Relaxed surfaces of BeNiF6 (P-1)

Miller indices refer to the conventional cell with roughly a = 5.9 Å, b = 4.7 Å, c = 6.1 Å, alpha = 97.5°, beta = 93.1°, gamma = 85.1°. A slab's termination, or an adsorbate's site, needn't be the most stable one. Unless it was free, the lattice is the bulk crystal's, which may come from another functional.

A (001) slab (4 Be, 24 F and 4 Ni atoms), relaxed in r2SCAN+rVV10:
32
Lattice="4.7192 0 0 0.5024 5.8521 0 0 0 25.9138" pbc="T T F"
F 4.627 1.446 6.992
F 2.391 2.09 7.715
F 3.781 5.673 8.297
Ni 3.809 1.535 8.483
F 4.368 3.232 8.682
F 0.623 0.946 9.342
Be 3.739 4.499 9.356
F 2.251 4.265 9.745
F 2.957 1.596 10.14
Be 1.482 1.354 10.551
F 4.59 4.907 10.571
F 0.836 2.627 11.196
Ni 1.412 4.314 11.405
F 1.446 0.165 11.598
F 2.844 3.748 12.141
F 0.628 4.383 12.923
F 3.802 1.204 12.991
F 1.585 1.839 13.773
F 2.984 5.423 14.316
Ni 3.018 1.274 14.509
F 3.594 2.961 14.717
F 4.559 0.681 15.343
Be 2.948 4.233 15.363
F 1.473 3.992 15.773
F 2.179 1.323 16.169
Be 0.69 1.089 16.558
F 3.807 4.642 16.572
F 4.781 2.356 17.232
Ni 0.621 4.053 17.43
F 1.151 5.767 17.617
F 2.039 3.497 18.199
F 4.522 4.142 18.922

A (001) slab (6 Be, 36 F and 6 Ni atoms), relaxed in r2SCAN+rVV10 with the first 20 atoms held:
48
Lattice="4.7192 0 0 0.5024 5.8521 0 0 0 31.9114" pbc="T T F"
F 2.843 3.746 12.144
F 0.625 4.379 12.926
F 3.805 1.209 12.988
F 1.587 1.842 13.77
F 2.985 5.425 14.31
Ni 3.019 1.276 14.506
F 3.592 2.964 14.717
F 4.56 0.676 15.338
Be 2.945 4.237 15.356
F 1.459 3.999 15.749
F 2.179 1.324 16.163
Be 0.693 1.087 16.556
F 3.797 4.648 16.574
F 4.765 2.36 17.195
Ni 0.618 4.048 17.405
F 1.155 5.751 17.601
F 2.051 3.482 18.141
F 4.552 4.115 18.924
F 3.013 0.945 18.985
F 0.795 1.577 19.768
F 4.626 1.444 6.994
F 2.39 2.089 7.716
F 3.78 5.672 8.299
Ni 3.808 1.533 8.485
F 4.368 3.231 8.684
F 0.622 0.943 9.344
Be 3.739 4.497 9.358
F 2.25 4.263 9.748
F 2.955 1.594 10.143
Be 1.48 1.352 10.554
F 4.588 4.905 10.573
F 0.835 2.625 11.198
Ni 1.41 4.311 11.407
F 1.445 0.163 11.601
F 2.193 5.161 20.31
Ni 2.227 1.012 20.504
F 2.803 2.699 20.714
F 3.769 0.418 21.338
Be 2.158 3.972 21.358
F 0.683 3.729 21.768
F 1.387 1.061 22.164
Be 4.618 0.827 22.553
F 3.016 4.381 22.568
F 3.989 2.093 23.228
Ni 4.549 3.79 23.426
F 5.079 5.504 23.612
F 1.248 3.234 24.195
F 3.731 3.879 24.918
